Relaxed structures from a DFT study of Hf(MeCp)2Me(OMe) adsorbed on Si(100)-(2×1), with one H on each dimer atom

They can include metastable forms and reference structures, such as a clean host or a free molecule. Learned potentials proposed many of the starting structures, and made any amorphous part.

A slab (C14H68HfOSi112), relaxed in r2SCAN+rVV10 with the first 64 atoms held:
196
Lattice="15.3747 0 0 0 15.3747 0 0 0 34" pbc="T T F"
H 1.139 0 5.006
H 2.704 0 5.006
H 4.983 0 5.006
H 6.548 0 5.006
H 8.827 0 5.006
H 10.392 0 5.006
H 12.671 0 5.006
H 14.235 0 5.006
H 1.137 3.844 5
H 2.707 3.844 5
H 4.98 3.844 5
H 6.551 3.844 5
H 8.824 3.844 5
H 10.395 3.844 5
H 12.668 3.844 5
H 14.238 3.844 5
H 1.139 7.687 5.006
H 2.704 7.687 5.006
H 4.983 7.687 5.006
H 6.548 7.687 5.006
H 8.827 7.687 5.006
H 10.392 7.687 5.006
H 12.671 7.687 5.006
H 14.235 7.687 5.006
H 1.137 11.531 5
H 2.707 11.531 5
H 4.98 11.531 5
H 6.551 11.531 5
H 8.824 11.531 5
H 10.395 11.531 5
H 12.668 11.531 5
H 14.238 11.531 5
Si 0 0 5.928
Si 3.844 0 5.928
Si 7.687 0 5.928
Si 11.531 0 5.928
Si 0 3.844 5.928
Si 3.844 3.844 5.928
Si 7.687 3.844 5.928
Si 11.531 3.844 5.928
Si 0 7.687 5.928
Si 3.844 7.687 5.928
Si 7.687 7.687 5.928
Si 11.531 7.687 5.928
Si 0 11.531 5.928
Si 3.844 11.531 5.928
Si 7.687 11.531 5.928
Si 11.531 11.531 5.928
Si 0 1.922 7.287
Si 3.844 1.922 7.287
Si 7.687 1.922 7.287
Si 11.531 1.922 7.287
Si 0 5.766 7.287
Si 3.844 5.766 7.287
Si 7.687 5.766 7.287
Si 11.531 5.766 7.287
Si 0 9.609 7.287
Si 3.844 9.609 7.287
Si 7.687 9.609 7.287
Si 11.531 9.609 7.287
Si 0 13.453 7.287
Si 3.844 13.453 7.287
Si 7.687 13.453 7.287
Si 11.531 13.453 7.287
Si 1.921 1.957 8.643
Si 5.767 1.956 8.647
Si 9.608 1.956 8.646
Si 13.454 1.957 8.644
Si 1.922 5.733 8.644
Si 5.766 5.731 8.647
Si 9.608 5.732 8.646
Si 13.453 5.733 8.644
Si 1.921 9.642 8.642
Si 5.766 9.64 8.645
Si 9.608 9.639 8.645
Si 13.454 9.643 8.642
Si 1.921 13.421 8.642
Si 5.766 13.423 8.645
Si 9.609 13.421 8.643
Si 13.454 13.421 8.643
Si 1.92 0.002 9.914
Si 5.77 0.002 9.922
Si 9.609 0 9.919
Si 13.455 0.002 9.916
Si 1.92 7.689 9.916
Si 5.768 7.686 9.921
Si 9.605 7.685 9.922
Si 13.454 7.689 9.915
Si 1.923 3.845 10.087
Si 5.771 3.844 10.093
Si 9.605 3.845 10.092
Si 13.452 3.844 10.088
Si 1.919 11.532 10.08
Si 5.765 11.532 10.082
Si 9.61 11.531 10.082
Si 13.457 11.532 10.081
Si 0.001 0.002 11.234
Si 3.841 0.003 11.228
Si 7.692 0.002 11.243
Si 11.534 0.002 11.229
Si 0 7.688 11.234
Si 3.841 7.691 11.23
Si 7.685 7.677 11.246
Si 11.533 7.69 11.229
Si 0 3.845 11.489
Si 3.845 3.845 11.488
Si 7.689 3.844 11.508
Si 11.53 3.844 11.489
Si 0.001 11.532 11.486
Si 3.839 11.532 11.478
Si 7.687 11.532 11.481
Si 11.536 11.531 11.477
Si 0.002 1.814 12.729
Si 3.846 1.812 12.725
Si 7.692 1.81 12.747
Si 11.531 1.811 12.728
Si 0 5.876 12.73
Si 3.841 5.88 12.723
Si 11.532 5.88 12.722
Si 0 9.501 12.727
Si 3.839 9.506 12.72
Si 7.686 9.505 12.721
Si 11.535 9.506 12.719
Si 0.002 13.563 12.728
Si 3.837 13.561 12.713
Si 7.687 13.556 12.729
Si 11.538 13.559 12.715
Si 7.685 5.872 12.76
Si 1.925 1.207 13.948
Si 5.763 1.19 13.944
Si 13.454 1.203 13.946
Si 1.923 6.485 13.948
Si 9.62 6.504 13.947
Si 13.45 6.486 13.946
Si 1.922 8.894 13.946
Si 5.761 8.907 13.939
Si 9.612 8.908 13.936
Si 13.452 8.894 13.945
Si 1.925 14.172 13.946
Si 5.754 14.158 13.936
Si 9.619 14.154 13.939
Si 13.453 14.169 13.944
Si 9.619 1.186 13.956
Si 5.751 6.502 13.953
H 1.925 1.745 15.341
H 5.76 1.703 15.339
H 13.45 1.736 15.342
H 1.929 5.949 15.342
H 9.663 6.006 15.348
H 13.446 5.951 15.341
H 1.924 9.431 15.339
H 5.759 9.445 15.332
H 9.615 9.444 15.33
H 13.45 9.431 15.338
H 1.932 13.635 15.34
H 5.729 13.61 15.325
H 9.64 13.605 15.328
H 13.448 13.633 15.337
H 9.646 1.692 15.359
H 5.7 6.002 15.355
H 6.902 3.814 15.639
H 8.616 3.639 16.021
H 7.7 15.138 16.14
H 4.549 3.529 16.425
C 7.658 3.999 16.409
H 7.741 5.085 16.517
H 4.372 0.78 16.981
H 10.467 4.426 17.066
C 7.672 15.303 17.226
O 7.031 1.126 17.509
C 4.745 3.523 17.487
H 8.71 15.29 17.587
H 7.136 14.457 17.673
H 5.453 5.605 17.862
H 9.656 5.75 17.903
H 2.948 1.077 17.983
C 4.041 1.075 17.978
H 10.108 1.881 18.035
C 10.207 4.82 18.048
C 5.223 4.624 18.248
C 4.567 2.42 18.348
Hf 7.088 2.899 18.291
H 11.14 5.063 18.564
H 4.379 0.313 18.681
C 9.536 2.423 18.775
C 9.429 3.833 18.849
C 4.989 2.828 19.64
C 5.354 4.2 19.582
C 8.769 1.855 19.82
C 8.554 4.129 19.922
H 8.638 0.8 20.01
H 8.274 5.122 20.243
H 5.697 4.799 20.411
H 4.972 2.208 20.525
C 8.156 2.908 20.53
H 7.502 2.805 21.382

A slab (C14H68HfOSi112), relaxed in r2SCAN+rVV10 with the first 64 atoms held:
196
Lattice="15.3747 0 0 0 15.3747 0 0 0 34" pbc="T T F"
H 1.139 0 5.006
H 2.704 0 5.006
H 4.983 0 5.006
H 6.548 0 5.006
H 8.827 0 5.006
H 10.392 0 5.006
H 12.671 0 5.006
H 14.235 0 5.006
H 1.137 3.844 5
H 2.707 3.844 5
H 4.98 3.844 5
H 6.551 3.844 5
H 8.824 3.844 5
H 10.395 3.844 5
H 12.668 3.844 5
H 14.238 3.844 5
H 1.139 7.687 5.006
H 2.704 7.687 5.006
H 4.983 7.687 5.006
H 6.548 7.687 5.006
H 8.827 7.687 5.006
H 10.392 7.687 5.006
H 12.671 7.687 5.006
H 14.235 7.687 5.006
H 1.137 11.531 5
H 2.707 11.531 5
H 4.98 11.531 5
H 6.551 11.531 5
H 8.824 11.531 5
H 10.395 11.531 5
H 12.668 11.531 5
H 14.238 11.531 5
Si 0 0 5.928
Si 3.844 0 5.928
Si 7.687 0 5.928
Si 11.531 0 5.928
Si 0 3.844 5.928
Si 3.844 3.844 5.928
Si 7.687 3.844 5.928
Si 11.531 3.844 5.928
Si 0 7.687 5.928
Si 3.844 7.687 5.928
Si 7.687 7.687 5.928
Si 11.531 7.687 5.928
Si 0 11.531 5.928
Si 3.844 11.531 5.928
Si 7.687 11.531 5.928
Si 11.531 11.531 5.928
Si 0 1.922 7.287
Si 3.844 1.922 7.287
Si 7.687 1.922 7.287
Si 11.531 1.922 7.287
Si 0 5.766 7.287
Si 3.844 5.766 7.287
Si 7.687 5.766 7.287
Si 11.531 5.766 7.287
Si 0 9.609 7.287
Si 3.844 9.609 7.287
Si 7.687 9.609 7.287
Si 11.531 9.609 7.287
Si 0 13.453 7.287
Si 3.844 13.453 7.287
Si 7.687 13.453 7.287
Si 11.531 13.453 7.287
Si 1.921 1.954 8.643
Si 5.765 1.956 8.642
Si 9.609 1.955 8.644
Si 13.454 1.953 8.643
Si 1.921 5.733 8.643
Si 5.766 5.737 8.645
Si 9.608 5.736 8.645
Si 13.454 5.732 8.642
Si 1.922 9.643 8.644
Si 5.766 9.644 8.646
Si 9.609 9.643 8.646
Si 13.453 9.643 8.644
Si 1.922 13.419 8.644
Si 5.766 13.419 8.646
Si 9.608 13.419 8.646
Si 13.453 13.419 8.644
Si 1.92 0 9.918
Si 5.764 0.002 9.915
Si 9.608 0.001 9.919
Si 1.921 7.687 9.917
Si 5.769 7.691 9.923
Si 9.606 7.69 9.922
Si 13.455 7.686 9.915
Si 13.453 15.373 9.917
Si 1.919 3.844 10.084
Si 5.764 3.846 10.082
Si 9.61 3.845 10.083
Si 13.456 3.843 10.081
Si 1.923 11.531 10.088
Si 5.769 11.53 10.091
Si 9.606 11.531 10.091
Si 13.452 11.531 10.088
Si -0.001 -0.001 11.235
Si 3.842 -0.001 11.232
Si 7.684 0.004 11.231
Si 0 7.688 11.235
Si 3.843 7.687 11.232
Si 7.688 7.701 11.248
Si 11.534 7.684 11.228
Si 11.532 15.371 11.233
Si -0.001 3.843 11.488
Si 3.841 3.845 11.482
Si 7.686 3.848 11.48
Si 11.536 3.843 11.479
Si 0 11.53 11.489
Si 3.845 11.531 11.49
Si 7.687 11.529 11.501
Si 11.529 11.532 11.489
Si 3.839 1.815 12.72
Si 7.685 1.822 12.721
Si 11.536 1.815 12.718
Si 15.372 1.812 12.73
Si 0 5.875 12.727
Si 3.842 5.873 12.723
Si 7.686 5.874 12.724
Si 11.536 5.87 12.72
Si 0 9.5 12.73
Si 3.844 9.497 12.725
Si 11.535 9.495 12.721
Si -0.001 13.561 12.728
Si 3.845 13.564 12.73
Si 7.684 13.569 12.726
Si 11.526 13.562 12.733
Si 7.688 9.506 12.762
Si 1.922 1.205 13.946
Si 5.761 1.216 13.938
Si 9.612 1.221 13.932
Si 13.449 1.201 13.95
Si 1.923 6.482 13.946
Si 5.763 6.476 13.944
Si 9.614 6.47 13.938
Si 13.453 6.483 13.946
Si 1.923 8.891 13.946
Si 9.625 8.874 13.948
Si 13.452 8.892 13.949
Si 1.922 14.171 13.948
Si 5.767 14.183 13.945
Si 9.6 14.192 13.938
Si 13.451 14.166 13.95
Si 5.755 8.883 13.959
H 1.926 1.741 15.34
H 13.445 1.738 15.344
H 5.751 1.759 15.33
H 9.627 1.765 15.323
H 1.924 5.946 15.34
H 5.762 5.935 15.336
H 9.617 5.934 15.332
H 13.45 5.945 15.339
H 1.926 9.425 15.341
H 9.679 9.376 15.349
H 13.444 9.429 15.342
H 1.923 13.638 15.343
H 13.459 13.623 15.341
H 5.771 13.666 15.342
H 9.57 13.688 15.336
H 5.713 9.394 15.358
H 8.457 11.597 15.63
H 6.802 11.688 16.244
H 10.9 11.958 16.195
H 7.491 0.25 16.523
C 7.817 11.352 16.486
H 7.784 10.261 16.561
H 10.994 14.703 16.808
C 10.825 11.93 17.273
H 4.802 12.601 17.394
C 7.945 0.114 17.514
H 8.773 0.827 17.602
H 10.292 9.798 17.664
O 8.392 14.186 17.664
H 12.516 14.488 17.674
H 5.447 14.19 17.801
C 11.429 14.409 17.764
C 10.503 10.783 18.05
C 11.033 13.021 18.141
C 5.086 13.251 18.223
H 7.188 0.375 18.267
H 5.999 10.473 18.445
Hf 8.554 12.392 18.35
H 11.103 15.129 18.517
H 4.18 13.472 18.794
C 6.434 11.216 19.097
C 6.111 12.594 19.089
C 10.503 11.166 19.402
C 10.786 12.557 19.459
C 7.419 10.984 20.082
C 6.912 13.214 20.078
H 10.297 10.528 20.246
H 7.859 10.03 20.325
H 6.922 14.271 20.307
H 10.866 13.156 20.356
C 7.722 12.228 20.688
H 8.435 12.394 21.481

A slab (C14H68HfOSi112), relaxed in r2SCAN+rVV10 with the first 64 atoms held:
196
Lattice="15.3747 0 0 0 15.3747 0 0 0 34" pbc="T T F"
H 1.139 0 5.006
H 2.704 0 5.006
H 4.983 0 5.006
H 6.548 0 5.006
H 8.827 0 5.006
H 10.392 0 5.006
H 12.671 0 5.006
H 14.235 0 5.006
H 1.137 3.844 5
H 2.707 3.844 5
H 4.98 3.844 5
H 6.551 3.844 5
H 8.824 3.844 5
H 10.395 3.844 5
H 12.668 3.844 5
H 14.238 3.844 5
H 1.139 7.687 5.006
H 2.704 7.687 5.006
H 4.983 7.687 5.006
H 6.548 7.687 5.006
H 8.827 7.687 5.006
H 10.392 7.687 5.006
H 12.671 7.687 5.006
H 14.235 7.687 5.006
H 1.137 11.531 5
H 2.707 11.531 5
H 4.98 11.531 5
H 6.551 11.531 5
H 8.824 11.531 5
H 10.395 11.531 5
H 12.668 11.531 5
H 14.238 11.531 5
Si 0 0 5.928
Si 3.844 0 5.928
Si 7.687 0 5.928
Si 11.531 0 5.928
Si 0 3.844 5.928
Si 3.844 3.844 5.928
Si 7.687 3.844 5.928
Si 11.531 3.844 5.928
Si 0 7.687 5.928
Si 3.844 7.687 5.928
Si 7.687 7.687 5.928
Si 11.531 7.687 5.928
Si 0 11.531 5.928
Si 3.844 11.531 5.928
Si 7.687 11.531 5.928
Si 11.531 11.531 5.928
Si 0 1.922 7.287
Si 3.844 1.922 7.287
Si 7.687 1.922 7.287
Si 11.531 1.922 7.287
Si 0 5.766 7.287
Si 3.844 5.766 7.287
Si 7.687 5.766 7.287
Si 11.531 5.766 7.287
Si 0 9.609 7.287
Si 3.844 9.609 7.287
Si 7.687 9.609 7.287
Si 11.531 9.609 7.287
Si 0 13.453 7.287
Si 3.844 13.453 7.287
Si 7.687 13.453 7.287
Si 11.531 13.453 7.287
Si 1.923 1.957 8.646
Si 5.765 1.956 8.647
Si 9.609 1.955 8.643
Si 13.453 1.955 8.644
Si 1.923 5.731 8.647
Si 5.764 5.731 8.647
Si 9.61 5.73 8.643
Si 13.453 5.731 8.644
Si 1.922 9.641 8.643
Si 5.765 9.639 8.645
Si 9.61 9.64 8.641
Si 13.452 9.641 8.643
Si 1.923 13.423 8.645
Si 5.764 13.423 8.645
Si 9.611 13.419 8.64
Si 13.452 13.42 8.642
Si 1.927 0.003 9.922
Si 5.761 0.002 9.923
Si 13.452 -0.001 9.916
Si 1.923 7.687 9.918
Si 5.762 7.685 9.922
Si 9.611 7.685 9.914
Si 13.451 7.687 9.917
Si 9.613 15.373 9.913
Si 1.928 3.843 10.095
Si 5.76 3.843 10.095
Si 9.608 3.843 10.087
Si 13.454 3.843 10.087
Si 1.92 11.531 10.08
Si 5.766 11.53 10.081
Si 9.614 11.53 10.078
Si 13.45 11.53 10.082
Si 3.843 0.013 11.25
Si 11.531 -0.001 11.233
Si 3.839 7.684 11.242
Si 7.691 7.684 11.229
Si 11.53 7.686 11.234
Si 15.373 7.687 11.23
Si -0.001 15.372 11.229
Si 7.692 15.369 11.225
Si 0.002 3.843 11.489
Si 3.844 3.842 11.512
Si 7.686 3.843 11.489
Si 11.531 3.842 11.489
Si 3.842 11.531 11.478
Si 7.695 11.529 11.473
Si 11.531 11.529 11.486
Si 15.371 11.531 11.479
Si 0 1.807 12.723
Si 7.693 1.804 12.717
Si 11.531 1.811 12.729
Si -0.001 5.877 12.726
Si 3.84 5.879 12.749
Si 7.686 5.876 12.728
Si 11.529 5.874 12.729
Si 3.843 9.508 12.725
Si 7.698 9.503 12.711
Si 11.53 9.499 12.728
Si 15.371 9.503 12.719
Si 3.842 13.556 12.719
Si 7.696 13.553 12.715
Si 11.531 13.56 12.725
Si 15.372 13.557 12.72
Si 3.845 1.815 12.771
Si 5.787 1.172 13.944
Si 9.608 1.201 13.947
Si 13.454 1.201 13.945
Si 5.769 6.51 13.942
Si 9.607 6.481 13.949
Si 13.452 6.484 13.945
Si 1.916 8.906 13.942
Si 5.778 8.914 13.929
Si 9.607 8.89 13.947
Si 13.453 8.893 13.944
Si 5.772 14.145 13.931
Si 1.919 14.155 13.94
Si 9.609 14.167 13.944
Si 13.454 14.167 13.944
Si 1.908 1.186 13.957
Si 1.911 6.499 13.954
H 5.859 1.655 15.349
H 9.599 1.738 15.341
H 13.458 1.735 15.34
H 9.609 5.942 15.342
H 5.772 6.018 15.344
H 13.455 5.951 15.341
H 1.905 9.449 15.334
H 9.6 9.428 15.341
H 13.456 9.428 15.338
H 5.799 9.459 15.32
H 1.916 13.614 15.332
H 5.776 13.611 15.326
H 9.606 13.629 15.337
H 13.455 13.631 15.337
H 1.849 1.686 15.359
H 1.877 5.992 15.357
H 4.76 3.899 15.454
H 3.05 4.082 15.87
H 3.961 7.809 16.124
C 4.009 3.687 16.221
H 3.905 2.599 16.278
H 7.102 4.198 16.252
H 7.242 6.897 16.916
C 3.862 7.636 17.204
C 6.922 4.144 17.316
H 2.788 7.587 17.428
H 6.302 2.018 17.599
O 4.528 6.474 17.564
H 4.287 8.507 17.718
H 1.868 3.012 17.822
C 7.54 6.592 17.92
C 6.5 2.989 18.029
H 8.63 6.649 17.98
H 1.553 5.653 18.147
Hf 4.57 4.642 18.189
C 7.071 5.209 18.227
C 2.305 3.609 18.606
H 7.124 7.314 18.624
C 2.138 5.002 18.781
C 6.376 3.34 19.383
C 6.686 4.721 19.505
C 3.169 3.143 19.62
H 3.499 2.124 19.755
H 2.701 7.543 19.758
C 2.884 5.409 19.915
H 6.069 2.685 20.184
C 3.529 4.256 20.424
H 6.692 5.295 20.421
C 2.958 6.783 20.495
H 3.955 7.006 20.878
H 4.177 4.235 21.288
H 2.258 6.882 21.329

A slab (C14H68HfOSi112), relaxed in r2SCAN+rVV10 with the first 64 atoms held:
196
Lattice="15.3747 0 0 0 15.3747 0 0 0 34" pbc="T T F"
H 1.139 0 5.006
H 2.704 0 5.006
H 4.983 0 5.006
H 6.548 0 5.006
H 8.827 0 5.006
H 10.392 0 5.006
H 12.671 0 5.006
H 14.235 0 5.006
H 1.137 3.844 5
H 2.707 3.844 5
H 4.98 3.844 5
H 6.551 3.844 5
H 8.824 3.844 5
H 10.395 3.844 5
H 12.668 3.844 5
H 14.238 3.844 5
H 1.139 7.687 5.006
H 2.704 7.687 5.006
H 4.983 7.687 5.006
H 6.548 7.687 5.006
H 8.827 7.687 5.006
H 10.392 7.687 5.006
H 12.671 7.687 5.006
H 14.235 7.687 5.006
H 1.137 11.531 5
H 2.707 11.531 5
H 4.98 11.531 5
H 6.551 11.531 5
H 8.824 11.531 5
H 10.395 11.531 5
H 12.668 11.531 5
H 14.238 11.531 5
Si 0 0 5.928
Si 3.844 0 5.928
Si 7.687 0 5.928
Si 11.531 0 5.928
Si 0 3.844 5.928
Si 3.844 3.844 5.928
Si 7.687 3.844 5.928
Si 11.531 3.844 5.928
Si 0 7.687 5.928
Si 3.844 7.687 5.928
Si 7.687 7.687 5.928
Si 11.531 7.687 5.928
Si 0 11.531 5.928
Si 3.844 11.531 5.928
Si 7.687 11.531 5.928
Si 11.531 11.531 5.928
Si 0 1.922 7.287
Si 3.844 1.922 7.287
Si 7.687 1.922 7.287
Si 11.531 1.922 7.287
Si 0 5.766 7.287
Si 3.844 5.766 7.287
Si 7.687 5.766 7.287
Si 11.531 5.766 7.287
Si 0 9.609 7.287
Si 3.844 9.609 7.287
Si 7.687 9.609 7.287
Si 11.531 9.609 7.287
Si 0 13.453 7.287
Si 3.844 13.453 7.287
Si 7.687 13.453 7.287
Si 11.531 13.453 7.287
Si 1.921 1.956 8.645
Si 5.766 1.956 8.645
Si 9.609 1.956 8.644
Si 13.454 1.956 8.646
Si 1.922 5.732 8.645
Si 5.765 5.733 8.645
Si 9.609 5.732 8.644
Si 13.453 5.732 8.646
Si 1.921 9.638 8.645
Si 5.766 9.642 8.644
Si 9.608 9.643 8.642
Si 13.454 9.64 8.645
Si 1.923 13.418 8.642
Si 5.766 13.42 8.644
Si 9.608 13.422 8.643
Si 13.453 13.42 8.644
Si 5.767 0.001 9.918
Si 9.609 0.002 9.917
Si 13.454 0 9.919
Si 1.917 7.684 9.923
Si 5.765 7.688 9.918
Si 9.606 7.689 9.915
Si 13.455 7.685 9.922
Si 1.925 15.372 9.914
Si 1.919 3.845 10.09
Si 5.764 3.844 10.088
Si 9.61 3.844 10.087
Si 13.456 3.844 10.09
Si 1.924 11.529 10.081
Si 5.768 11.531 10.085
Si 9.605 11.532 10.081
Si 13.452 11.53 10.083
Si 3.846 0.001 11.232
Si 7.688 0 11.234
Si 11.53 0.004 11.233
Si -0.001 7.674 11.247
Si 3.843 7.687 11.233
Si 7.686 7.687 11.235
Si 11.527 7.691 11.228
Si 0.006 15.369 11.229
Si 0 3.846 11.499
Si 3.842 3.844 11.49
Si 7.687 3.845 11.488
Si 11.533 3.844 11.489
Si 0.003 11.526 11.48
Si 3.846 11.53 11.483
Si 7.688 11.532 11.489
Si 11.525 11.532 11.479
Si 0.007 1.805 12.722
Si 3.843 1.811 12.73
Si 7.689 1.814 12.726
Si 11.537 1.813 12.734
Si 3.841 5.877 12.728
Si 7.686 5.875 12.73
Si 11.525 5.88 12.72
Si 0.001 9.501 12.724
Si 3.843 9.501 12.725
Si 7.686 9.501 12.728
Si 11.524 9.505 12.719
Si 0.005 13.553 12.72
Si 3.848 13.56 12.72
Si 7.691 13.564 12.731
Si 11.525 13.561 12.718
Si 15.371 5.869 12.76
Si 1.922 1.195 13.947
Si 5.767 1.204 13.947
Si 9.61 1.211 13.949
Si 13.468 1.181 13.932
Si 5.763 6.484 13.947
Si 9.609 6.483 13.948
Si 13.434 6.502 13.947
Si 1.922 8.896 13.946
Si 5.764 8.892 13.946
Si 9.609 8.892 13.946
Si 13.447 8.906 13.936
Si 1.927 14.161 13.94
Si 5.766 14.171 13.946
Si 13.451 14.152 13.93
Si 1.928 6.488 13.961
Si 9.613 14.176 13.951
H 1.918 1.719 15.343
H 5.765 1.738 15.342
H 13.509 1.681 15.33
H 9.596 1.758 15.338
H 5.762 5.95 15.342
H 9.618 5.946 15.342
H 13.377 6.005 15.349
H 1.923 9.438 15.338
H 5.763 9.428 15.34
H 9.612 9.43 15.339
H 13.444 9.442 15.331
H 1.938 13.616 15.331
H 5.762 13.635 15.34
H 9.618 13.64 15.345
H 13.436 13.61 15.321
H 1.96 5.97 15.359
H 14.527 3.786 15.663
H 12.078 3.3 16.122
H 0.785 3.699 16.331
C 15.134 4.018 16.546
H 0.198 15.129 16.496
H 15.152 5.107 16.645
H 12.061 0.541 16.683
C 12.113 3.311 17.201
H 10.507 0.678 17.51
H 2.743 2.915 17.502
C 15.127 15.242 17.494
C 11.587 0.8 17.632
O 14.613 1.144 17.648
H 12.549 5.453 17.645
H 14.34 14.485 17.593
H 2.188 1.283 17.869
C 11.915 2.196 18.043
C 12.362 4.454 18.009
H 0.534 15.023 18.235
C 2.484 2.234 18.313
H 11.922 0.082 18.381
Hf 14.359 2.917 18.36
H 1.435 4.956 18.603
H 3.391 2.056 18.898
C 1.406 2.81 19.172
C 1.017 4.171 19.215
C 12.094 2.646 19.377
C 12.326 4.047 19.353
C 0.607 2.12 20.113
C 15.367 4.322 20.174
H 12.474 4.678 20.216
H 0.64 1.057 20.306
H 12.003 2.029 20.26
H 14.877 5.246 20.435
C 15.105 3.044 20.728
H 14.376 2.818 21.491

The free adsorbate (C14H20HfO), relaxed in r2SCAN+rVV10:
36
C14H20HfO
Hf -0.082 0.086 -0.028
C -2.158 0.06 1.37
C -2.578 -0.45 0.116
C -3.061 -1.833 -0.162
C -2.438 0.591 -0.823
C -1.982 1.756 -0.149
C -1.826 1.433 1.211
H -2.153 -0.494 2.298
H -2.734 -2.169 -1.146
H -4.153 -1.872 -0.134
H -2.683 -2.54 0.577
H -2.627 0.508 -1.883
H -1.776 2.711 -0.607
H -1.488 2.098 1.99
C 2.343 -0.439 0.498
C 2.265 0.971 0.583
C 3.073 1.952 -0.195
C 1.381 1.276 1.647
C 0.951 0.062 2.238
C 1.547 -0.999 1.526
H 2.911 -0.99 -0.238
H 4.032 2.119 0.304
H 2.569 2.915 -0.274
H 3.281 1.598 -1.203
H 1.117 2.272 1.971
H 0.283 -0.033 3.08
H 1.391 -2.052 1.708
C 0.506 1.263 -1.853
H 1.423 0.848 -2.283
H -0.276 1.174 -2.613
H 0.679 2.333 -1.698
C 0.474 -2.868 -1.171
O -0.123 -1.643 -0.897
H 1.415 -2.998 -0.62
H 0.696 -2.952 -2.24
H -0.195 -3.694 -0.9
